Relaxed surfaces of Be2Ge2As3P (C2)

Miller indices refer to the conventional cell with roughly a = 12.1 Å, b = 5.4 Å, c = 5.4 Å, beta = 116.4°. A slab's termination, or an adsorbate's site, needn't be the most stable one. Unless it was free, the lattice is the bulk crystal's, which may come from another functional.

A (11-1) slab (9 As, 6 Be, 6 Ge and 3 P atoms), relaxed in r2SCAN with the first 8 atoms held:
24
Lattice="6.5618 0 0 -2.2074 6.1805 0 0 0 23.5659" pbc="T T F"
As -0.613 3.789 10.73
Ge 1.642 0.031 10.799
Be 3.803 3.134 10.904
As 3.904 0.884 10.958
P 2.784 3.953 12.644
Ge 0.586 3.135 12.731
Be 2.72 6.128 12.729
As 0.496 0.706 12.836
As -0.343 3.912 6.84
As 3.875 0.669 6.853
Ge 4.191 2.977 7.44
Be -0.322 6.015 7.533
Ge 4.973 0.035 8.928
P 0.604 0.877 8.865
Be 0.482 3.055 8.864
As 2.626 3.796 9.053
As 3.708 0.698 14.537
Ge 3.813 3.116 14.59
As -0.49 3.981 14.745
Be 1.559 0.041 14.753
Be 0.791 2.825 16.101
Ge 3.086 6.072 16.129
P 0.701 0.785 16.652
As 2.785 3.741 16.706

A (100) slab (18 As, 12 Be, 12 Ge and 6 P atoms), relaxed in r2SCAN:
48
Lattice="5.3496 0 0 0 10.6849 0 0 0 29.9939" pbc="T T F"
As 4.496 8.399 6.896
As 0.806 10.288 6.889
Ge 2.626 9.317 8.226
Ge 1.994 4.53 8.359
Be 0.249 0.965 8.549
Be 5.112 7.072 8.553
P 1.24 2.627 9.539
As 4.067 5.315 9.527
As 4.023 0.01 9.679
P 1.29 7.997 9.666
Be 5.346 3.953 10.852
Be 0.031 9.307 10.915
Ge 2.61 1.41 11.001
Ge 2.656 6.692 10.999
As 4.01 2.868 12.316
As 1.309 5.151 12.292
As 4.035 8.173 12.323
As 1.308 10.536 12.319
Ge 5.293 1.315 13.674
Be 2.689 4.062 13.692
Ge 5.319 6.639 13.678
Be 2.704 9.395 13.681
P 3.863 0.001 14.996
As 1.47 2.673 14.997
P 3.863 5.344 14.998
As 1.49 8.015 14.997
Be 2.689 1.283 16.302
Ge 5.293 4.03 16.32
Be 2.704 6.635 16.313
Ge 5.319 9.391 16.316
As 1.309 0.194 17.702
As 4.01 2.477 17.678
As 1.308 5.494 17.675
As 4.035 7.857 17.671
Ge 2.61 3.935 18.993
Ge 2.656 9.337 18.995
Be 5.346 1.392 19.142
Be 0.031 6.723 19.078
As 4.023 5.335 20.315
P 1.29 8.033 20.328
As 4.067 0.03 20.467
P 1.24 2.718 20.455
Be 0.249 4.38 21.445
Be 5.112 8.958 21.441
Ge 1.994 0.815 21.635
Ge 2.626 6.713 21.768
As 0.806 5.742 23.105
As 4.496 7.631 23.098

A (11-1) slab (9 As, 6 Be, 6 Ge and 3 P atoms), relaxed in r2SCAN with the first 8 atoms held:
24
Lattice="6.5618 0 0 -2.2074 6.1805 0 0 0 23.5549" pbc="T T F"
P 2.784 3.953 10.73
Ge 0.586 3.135 10.817
Be 2.72 6.128 10.815
As 0.496 0.706 10.922
As 3.768 0.695 12.596
Ge 3.816 3.117 12.666
Be 1.623 0.04 12.77
As -0.484 3.97 12.825
As 2.828 3.694 6.832
P 0.662 0.793 6.926
Be 0.848 2.881 7.446
Ge 3.003 5.942 7.413
As -0.626 3.782 8.808
Ge 1.653 0.017 8.881
Be 3.763 3.195 8.925
As 3.882 0.931 9.019
P 0.579 0.909 14.528
Ge 4.967 0.039 14.621
Be 0.503 3.093 14.678
As 2.653 3.791 14.69
Be 4.134 2.946 16.061
Ge -0.33 5.95 16.055
As 3.958 0.806 16.699
As -0.483 3.729 16.711

A (31-1) slab (12 As, 8 Be, 8 Ge and 4 P atoms), relaxed in r2SCAN with the first 16 atoms held:
32
Lattice="6.5629 0 0 0.0048 7.5604 0 0 0 24.0813" pbc="T T F"
Ge 2.76 0.979 10.04
Ge 6.044 2.911 10.092
Be 2.685 4.761 10.114
Be 6.064 6.586 10.102
P 0.616 4.845 10.784
As 3.912 6.531 10.764
As 0.503 0.873 10.941
As 3.779 2.979 10.952
Ge 0.584 4.756 13.13
Be 0.505 0.977 13.203
Be 3.884 2.802 13.192
Ge 3.869 6.687 13.181
P 4.999 1.061 13.874
As 1.731 2.747 13.854
As 4.89 4.65 14.031
As 1.604 6.755 14.042
Ge 1.652 6.766 6.59
Ge 4.9 4.845 6.864
Be 4.853 0.999 7.511
Be 1.707 2.899 7.491
As 6.061 2.835 7.639
P 2.749 1.063 7.705
As 2.675 4.825 7.81
As 6.045 6.755 7.825
Ge 4.666 0.545 16.147
Be 1.467 6.109 16.204
Ge 1.389 2.488 16.348
As 5.707 5.807 16.26
Be 4.52 4.044 16.911
P 2.48 4.403 16.913
As 2.437 0.443 17.121
As 5.778 2.273 17.434

A (30-1) slab (18 As, 12 Be, 12 Ge and 6 P atoms), relaxed in r2SCAN:
48
Lattice="5.3496 0 0 0 15.1433 0 0 0 23.5918" pbc="T T F"
As 1.392 5.543 6.846
As 1.358 13.348 6.813
P 1.225 1.879 6.934
As 1.424 9.407 6.876
Be 0.241 0.085 7.421
Be 0.275 3.693 7.453
Ge 0.213 7.415 7.502
Ge 0.212 11.366 7.477
Ge 2.482 1.915 8.827
As 3.874 3.913 8.807
Be 2.541 5.732 8.882
Be 2.62 9.376 8.923
As 4.035 0.035 8.96
P 3.763 7.541 8.969
Ge 2.531 13.292 8.974
As 3.852 11.244 9.107
As 1.224 9.565 10.698
As 1.367 5.67 10.836
P 1.097 13.26 10.846
As 1.25 1.789 10.945
Ge 5.19 3.765 10.866
Ge 5.199 7.568 10.855
Be 5.296 11.421 10.876
Be 5.274 15.1 10.865
As 3.925 0.127 12.647
Be 2.599 1.959 12.727
P 3.772 3.799 12.745
Be 2.621 5.639 12.716
Ge 2.524 9.491 12.737
Ge 2.515 13.295 12.726
As 4.042 11.389 12.756
As 3.899 7.494 12.893
As 1.177 5.815 14.485
As 1.36 1.881 14.632
Ge 5.206 3.768 14.618
P 1.089 9.518 14.622
Be 5.294 7.683 14.669
Be 5.216 11.327 14.709
Ge 5.157 0.001 14.764
As 1.2 13.146 14.785
Ge 2.887 5.693 16.115
Ge 2.888 9.644 16.09
Be 2.95 13.366 16.138
Be 2.916 1.831 16.17
P 3.9 0.037 16.658
As 4.099 7.653 16.715
As 4.067 11.517 16.746
As 4.032 3.711 16.779

A (111) slab (12 As, 8 Be, 8 Ge and 4 P atoms), relaxed in r2SCAN with the first 16 atoms held:
32
Lattice="6.5618 0 0 -0.0069 7.5604 0 0 0 24.1058" pbc="T T F"
As 0.444 2.744 10.04
P 3.737 4.839 10.059
As 3.851 0.867 10.216
As 0.573 6.753 10.226
Ge 2.706 2.903 10.894
Ge 5.935 4.751 10.878
Be 2.718 6.578 10.881
Be 5.982 0.973 10.975
P 5.918 1.056 13.15
As 2.618 6.521 13.131
As 2.754 2.969 13.316
As 6.025 4.644 13.306
Ge 1.554 0.968 13.968
Be 4.899 2.795 13.971
Ge 4.879 6.68 13.984
Be 1.594 4.75 14.065
P 1.563 0.84 6.848
As 4.825 6.387 6.784
As 4.946 2.792 7.468
As 1.665 4.472 7.455
Be 0.556 2.551 7.643
Ge 3.703 0.752 7.718
Ge 0.471 6.563 7.78
Be 3.823 4.666 7.889
P 1.501 4.717 16.239
As 4.879 2.808 16.264
As 1.578 0.915 16.413
As 4.895 6.681 16.446
Be 3.76 0.984 16.603
Be 0.535 6.538 16.582
Ge 3.647 4.697 17.164
Ge 0.483 2.911 17.497

A (210) slab (18 As, 12 Be, 12 Ge and 6 P atoms), relaxed in r2SCAN with the first 16 atoms held:
48
Lattice="5.3424 0 0 0.0026 15.1516 0 0 0 23.5616" pbc="T T F"
P 2.671 4.603 10.738
As 2.509 0.906 10.828
Be 1.381 2.852 10.83
Ge 1.365 6.552 10.815
As 2.833 8.481 10.829
Ge 1.307 10.362 10.793
As 2.673 12.37 10.93
Be 1.291 14.165 10.881
P 5.344 14.068 12.632
Ge 4.035 0.865 12.709
As 0.161 2.794 12.723
Ge 3.977 4.675 12.687
As 5.182 10.371 12.722
Be 4.054 12.317 12.724
As 5.342 6.683 12.824
Be 3.961 8.478 12.775
As 2.909 4.699 6.822
As 2.689 12.262 6.81
P 2.763 0.845 6.893
As 2.834 8.652 6.863
Ge 1.719 6.708 7.427
Be 1.719 14.163 7.399
Ge 1.67 2.773 7.459
Be 1.613 10.435 7.478
P 5.321 10.291 8.844
Ge 3.955 12.22 8.825
Ge 3.989 0.84 8.899
As 5.171 6.602 8.909
Be 4.024 8.555 8.879
As 0.151 14.112 8.928
Be 3.949 4.71 8.959
As 5.273 2.907 9.062
P 2.609 8.372 14.501
As 2.492 4.68 14.637
Be 1.364 6.618 14.647
Ge 1.367 10.373 14.618
As 2.813 12.301 14.614
As 2.647 1 14.727
Be 1.261 2.786 14.714
Ge 1.234 14.163 14.677
Ge 4.287 8.444 16.049
Be 4.362 0.886 16.126
Ge 4.411 4.502 16.077
Be 4.345 12.318 16.162
P 0.138 2.651 16.622
As 0.199 6.538 16.72
As 0.11 10.416 16.736
As 0.039 14.168 16.738

A (101) slab (18 As, 12 Be, 12 Ge and 6 P atoms), relaxed in r2SCAN:
48
Lattice="5.3496 0 0 0 15.1397 0 0 0 23.592" pbc="T T F"
As 1.161 5.777 6.818
As 1.358 9.503 6.836
As 1.258 13.152 6.822
P 1.188 1.929 6.944
Be 2.331 7.593 7.416
Ge 2.324 0.042 7.519
Ge 2.325 3.889 7.458
Be 2.432 11.321 7.496
As 4.066 7.438 8.786
Ge 0.054 9.479 8.829
Be 0.057 1.881 8.882
Be 0.125 5.675 8.934
Ge 0.003 13.157 8.938
As 4.208 3.791 8.955
P 3.93 11.315 8.98
As 4.086 0.091 9.106
As 1.371 1.765 10.727
P 1.253 5.673 10.813
Ge 2.695 7.54 10.81
Be 2.751 11.316 10.821
Ge 2.673 3.807 10.873
As 1.345 9.551 10.919
As 1.513 13.219 10.86
Be 2.732 15.118 10.959
Be 0.057 5.645 12.633
Ge 5.348 1.816 12.719
As 4.188 7.544 12.732
As 4.02 11.212 12.673
Be 0.077 9.448 12.771
Ge 0.02 13.223 12.782
P 3.928 15.09 12.779
As 4.045 3.859 12.865
As 1.411 5.532 14.486
As 1.533 1.833 14.637
P 1.256 9.448 14.612
Be 2.732 3.742 14.71
Ge 2.678 7.607 14.654
Be 2.8 15.089 14.658
Ge 2.729 11.284 14.763
As 1.391 13.326 14.806
Ge 5 1.735 16.134
Ge 4.999 5.582 16.073
Be 5.107 9.443 16.096
Be 5.006 13.17 16.177
P 3.863 3.695 16.648
As 3.933 7.612 16.77
As 4.033 11.26 16.756
As 3.836 14.987 16.774

A (001) slab (18 As, 12 Be, 12 Ge and 6 P atoms), relaxed in r2SCAN with the first 22 atoms held:
48
Lattice="6.5618 0 0 -2.2005 9.7699 0 0 0 28.9032" pbc="T T F"
As 1.696 0.752 11.336
As 3.877 5.637 11.336
Be 4.9 3.673 11.733
Be 0.519 8.558 11.733
As 0.47 4.071 12.388
As 2.65 8.956 12.388
Be 1.596 2.219 13.043
Be 3.777 7.104 13.043
As 3.741 2.768 13.439
As -0.64 7.653 13.439
Ge 4.94 0.806 14.2
Ge 0.559 5.691 14.2
P 0.577 1.391 14.779
P 2.757 6.276 14.779
Ge 3.789 4.249 15.358
Ge -0.592 9.134 15.358
As -0.511 4.666 16.119
As 1.67 9.551 16.119
Be 0.512 2.703 16.516
Be 2.693 7.588 16.516
As 2.643 3.101 17.17
As -1.738 7.986 17.17
As 2.957 0.358 7.389
Be -1.117 9.323 7.791
As 1.581 3.903 8.508
As 3.779 8.326 8.635
Be 1.523 8.402 8.585
Be -0.587 3.813 8.907
Ge 2.646 1.822 9.333
Ge 5.084 6.193 9.296
P 4.883 2.347 9.97
P 0.549 7.203 10.037
Ge 6.008 0.288 10.541
Ge 1.654 5.204 10.562
Be 3.787 1.281 17.768
Be -0.645 6.085 17.912
As 5.901 1.867 18.153
As 1.574 6.596 18.286
Ge -1.776 9.664 18.912
Ge 2.861 4.643 19.103
P 2.62 0.424 19.491
P 4.996 5.295 19.715
Ge 1.8 8.423 19.802
Ge -0.503 3.235 20.147
Be 2.991 1.941 20.876
As 1.728 3.756 21.059
As 3.636 9.256 21.118
As 4.994 1.725 21.807

A (20-1) slab (18 As, 12 Be, 12 Ge and 6 P atoms), relaxed in r2SCAN with the first 22 atoms held:
48
Lattice="6.5629 0 0 -2.2022 9.7702 0 0 0 28.8183" pbc="T T F"
As 5.955 1.78 11.254
As 1.572 6.665 11.254
Be 4.861 3.691 11.732
Be 0.478 8.576 11.732
P 2.792 3.332 12.305
P -1.591 8.217 12.305
Be 6.059 0.227 12.877
Be 1.677 5.112 12.877
As -0.476 4.65 13.355
As 1.705 9.535 13.355
Ge 2.76 1.779 14.065
Ge 4.94 6.664 14.065
As 0.503 1.127 14.696
As 2.683 6.012 14.696
Ge -0.518 3.242 15.326
Ge 1.662 8.128 15.326
As 3.779 2.751 16.036
As -0.603 7.636 16.036
Be 2.685 4.662 16.514
Be -1.697 9.547 16.514
P 0.616 4.303 17.087
P 2.796 9.188 17.087
P 4.756 2.185 7.368
Be -0.03 2.987 7.747
Be 3.918 3.823 8.431
As 3.858 8.401 8.432
As 1.671 3.973 8.551
Be -0.526 8.433 8.743
Ge 5.066 0.759 9.208
Ge 0.434 6.142 9.177
As 2.767 0.187 9.885
As 4.903 5.084 9.951
Ge 1.643 2.322 10.513
Ge 3.802 7.171 10.53
Be 3.867 1.158 17.594
Be -0.456 6.133 17.755
As 1.743 0.669 18.055
As 3.873 5.727 18.181
Ge 0.709 2.689 18.768
Ge 2.627 7.717 18.962
As 5.018 2.117 19.389
As 0.444 6.98 19.682
Ge 3.621 3.97 19.764
Ge -0.639 9.164 20.101
Be 4.573 0.585 20.852
As 1.798 3.023 21.042
As 3.694 8.571 20.964
P 2.625 0.875 21.626

A (110) slab (18 As, 12 Be, 12 Ge and 6 P atoms), relaxed in r2SCAN with the first 24 atoms held:
48
Lattice="6.5618 0 0 -2.2142 9.7604 0 0 0 28.8794" pbc="T T F"
Be -0.579 4.696 11.19
Be 1.594 9.576 11.19
As 0.58 2.843 11.737
As 2.754 7.723 11.737
Be 2.725 3.123 12.355
Be -1.663 8.003 12.355
P 3.744 1.256 12.82
P -0.644 6.137 12.82
Ge 5.942 1.707 13.509
Ge 1.554 6.587 13.509
As 2.625 4.504 14.132
As -1.763 9.384 14.132
Ge 2.713 0.286 14.692
Ge 4.886 5.166 14.692
As -0.53 3.162 15.457
As 1.644 8.042 15.457
Be 1.601 3.724 15.977
Be 3.775 8.605 15.977
As 2.761 1.872 16.525
As 4.934 6.752 16.525
Be 4.906 2.151 17.142
Be 0.518 7.032 17.142
P 5.925 0.285 17.608
P 1.537 5.165 17.608
As 0.299 9.169 7.121
P 1.798 1.561 7.901
P 3.624 7.085 7.969
Be 2.336 8.775 7.971
Ge -0.761 7.621 8.757
Ge 3.575 2.441 9.074
As 0.315 5.448 9.184
As 5 0.61 9.361
Ge 2.528 6.193 9.813
Ge 0.678 1.183 9.986
As 3.793 4.224 10.641
As -0.505 8.95 10.771
Ge 1.544 0.774 18.326
Ge 3.698 5.617 18.302
As 4.865 3.57 18.885
As 0.516 8.437 18.96
Ge 0.403 4.656 19.593
Ge 2.826 9.027 19.569
Be -0.568 6.894 20.068
As 1.62 2.486 20.248
Be 3.866 2.35 20.413
As 3.801 6.895 20.364
Be -0.049 1.533 21.139
As 4.69 0.646 21.576
